Relaxed surfaces of TiMo5Ta6 (P4/mmm)

Miller indices refer to the conventional cell with roughly a = 3.2 Å, c = 19.2 Å. A slab's termination, or an adsorbate's site, needn't be the most stable one. Unless it was free, the lattice is the bulk crystal's, which may come from another functional.

A (001) slab (5 Mo, 6 Ta and 1 Ti atoms), relaxed in r2SCAN+rVV10 with the first 6 atoms held:
12
Lattice="3.211 0 0 0 3.211 0 0 0 32.6436" pbc="T T F"
Mo 1.605 1.605 12.202
Ta 0 0 13.754
Ta 1.605 1.605 15.527
Mo 0 0 17.098
Ta 1.605 1.605 18.668
Ta 0 0 20.441
Ti 0 0 7.581
Mo 1.605 1.605 8.952
Ta 0 0 10.587
Mo 1.605 1.605 21.983
Ta 0 0 23.63
Mo 1.605 1.605 25.06

A (110) slab (25 Mo, 30 Ta and 5 Ti atoms), relaxed in r2SCAN+rVV10:
60
Lattice="4.541 0 0 0 19.2954 0 0 0 23.9821" pbc="T T F"
Mo 2.271 1.584 7.516
Mo 2.271 4.784 7.475
Ta 0 6.278 7.493
Ta 2.271 8.106 7.51
Mo 0 9.648 7.458
Ta 2.271 11.19 7.51
Ta 0 13.017 7.493
Mo 2.271 14.512 7.475
Mo 2.271 17.711 7.516
Ti 0 0 7.623
Ta 0 3.144 7.552
Ta 0 16.152 7.552
Mo 0 1.572 9.737
Ta 2.271 3.154 9.731
Mo 0 4.778 9.702
Ta 2.271 6.325 9.711
Ta 0 8.072 9.705
Mo 2.271 9.648 9.695
Ta 0 11.224 9.705
Ta 2.271 12.971 9.711
Mo 0 14.518 9.702
Ta 2.271 16.141 9.731
Mo 0 17.723 9.737
Ti 2.271 0 9.766
Ti 0 0 11.991
Mo 2.271 1.562 11.991
Ta 0 3.147 11.991
Mo 2.271 4.782 11.991
Ta 0 6.319 11.991
Ta 2.271 8.082 11.991
Mo 0 9.648 11.991
Ta 2.271 11.213 11.991
Ta 0 12.976 11.991
Mo 2.271 14.513 11.991
Ta 0 16.148 11.991
Mo 2.271 17.734 11.991
Ti 2.271 0 14.216
Mo 0 1.572 14.245
Mo 0 17.723 14.245
Ta 2.271 3.154 14.252
Mo 0 4.778 14.28
Ta 2.271 6.325 14.272
Ta 0 8.072 14.277
Mo 2.271 9.648 14.287
Ta 0 11.224 14.277
Ta 2.271 12.971 14.272
Mo 0 14.518 14.28
Ta 2.271 16.141 14.252
Ti 0 0 16.359
Ta 0 3.144 16.43
Ta 0 16.152 16.43
Mo 2.271 1.584 16.466
Mo 2.271 4.784 16.507
Ta 0 6.278 16.49
Ta 2.271 8.106 16.472
Mo 0 9.648 16.524
Ta 2.271 11.19 16.472
Ta 0 13.017 16.49
Mo 2.271 14.512 16.507
Mo 2.271 17.711 16.466

A (106) slab (25 Mo, 30 Ta and 5 Ti atoms), relaxed in r2SCAN+rVV10:
60
Lattice="3.211 0 0 0 27.267 0 0 0 24.1689" pbc="T T F"
Mo 1.605 2.256 7.55
Ta 0 4.405 7.498
Mo 0 9.15 7.544
Ta 1.605 11.307 7.524
Ta 1.605 6.858 7.603
Ta 0 13.769 7.605
Mo 1.605 15.96 7.591
Mo 1.605 24.996 7.59
Ta 0 27.191 7.603
Ta 0 18.237 7.68
Mo 1.605 20.41 7.653
Ti 0 22.657 7.717
Ta 0 2.201 9.757
Ta 1.605 4.562 9.816
Mo 0 6.828 9.765
Ta 1.605 9.079 9.753
Ta 0 11.446 9.836
Mo 1.605 13.694 9.792
Ta 0 15.95 9.845
Mo 1.605 18.214 9.85
Mo 1.605 22.677 9.815
Ta 0 24.965 9.804
Mo 1.605 27.235 9.798
Ti 0 20.433 9.869
Ta 1.605 6.791 12.031
Ta 0 27.202 12.047
Ta 1.605 2.326 12.138
Mo 0 4.558 12.084
Ta 0 9.182 12.122
Mo 1.605 11.419 12.078
Ta 0 13.686 12.103
Mo 1.605 15.942 12.084
Ti 0 18.192 12.084
Mo 1.605 20.441 12.085
Ta 0 22.698 12.066
Mo 1.605 24.965 12.091
Ti 0 15.951 14.3
Mo 1.605 18.17 14.319
Ta 0 20.434 14.324
Ta 0 24.938 14.333
Ta 1.605 0.037 14.416
Mo 0 2.289 14.404
Ta 1.605 4.555 14.353
Ta 0 6.916 14.412
Mo 1.605 9.149 14.371
Ta 0 11.419 14.365
Mo 1.605 13.707 14.354
Mo 1.605 22.689 14.377
Ti 0 13.726 16.452
Mo 1.605 15.973 16.516
Ta 0 18.147 16.489
Ta 1.605 2.259 16.566
Mo 1.605 6.861 16.619
Ta 0 9.193 16.566
Mo 1.605 11.388 16.579
Mo 1.605 20.423 16.578
Ta 0 22.615 16.564
Ta 1.605 25.077 16.645
Mo 0 27.233 16.625
Ta 0 4.711 16.671

A (111) slab (25 Mo, 30 Ta and 5 Ti atoms), relaxed in r2SCAN+rVV10 with the first 22 atoms held:
60
Lattice="4.541 0 0 2.2705 19.4285 0 0 0 25.9934" pbc="T T F"
Ta 4.541 10.876 11.016
Ta 2.271 12.637 11.223
Mo 4.541 14.178 11.405
Ta 2.271 15.782 11.593
Mo 4.541 17.357 11.779
Ti 2.271 18.898 11.96
Mo 2.271 1.011 12.141
Ta 4.541 2.585 12.327
Mo 2.271 4.189 12.515
Ta 4.541 5.731 12.697
Ta 2.271 7.491 12.904
Mo 4.541 9.051 13.087
Ta 2.271 10.611 13.271
Ta 4.541 12.371 13.478
Mo 2.271 13.913 13.66
Ta 4.541 15.517 13.848
Mo 2.271 17.091 14.034
Ti 4.541 18.632 14.215
Mo 4.541 0.745 14.396
Ta 2.271 2.319 14.581
Mo 4.541 3.924 14.77
Ta 2.271 5.465 14.952
Ti 4.541 0.137 7.744
Mo 2.271 1.686 7.758
Ta 4.542 3.169 7.928
Mo 2.271 4.823 8.048
Ta 4.541 6.28 8.226
Ta 2.271 8.068 8.464
Mo 4.541 9.61 8.593
Ta 2.27 11.134 8.829
Ta 4.541 12.918 9.023
Mo 2.271 14.397 9.151
Ta 4.541 16.018 9.406
Mo 2.271 17.518 9.55
Ti 4.542 19.145 9.754
Mo 4.542 1.287 9.917
Ta 2.271 2.875 10.086
Mo 4.542 4.5 10.249
Ta 2.271 6.031 10.442
Ta 4.541 7.761 10.642
Mo 2.271 9.327 10.817
Ta 4.541 7.206 15.164
Mo 2.27 8.771 15.359
Ta 4.541 10.337 15.533
Ta 2.27 12.076 15.733
Mo 4.541 13.626 15.926
Ta 2.27 15.228 16.052
Mo 4.541 16.865 16.437
Ti 2.27 18.435 16.357
Mo 2.27 0.523 16.654
Ta 4.541 2.079 16.757
Mo 2.27 3.686 17.005
Ta 4.54 5.165 17.146
Ta 2.27 6.967 17.344
Mo 4.54 8.494 17.579
Ta 2.27 10.035 17.706
Ta 4.541 11.802 17.945
Mo 2.27 13.318 18.12
Ta 4.541 14.859 18.242
Mo 2.272 16.448 18.225
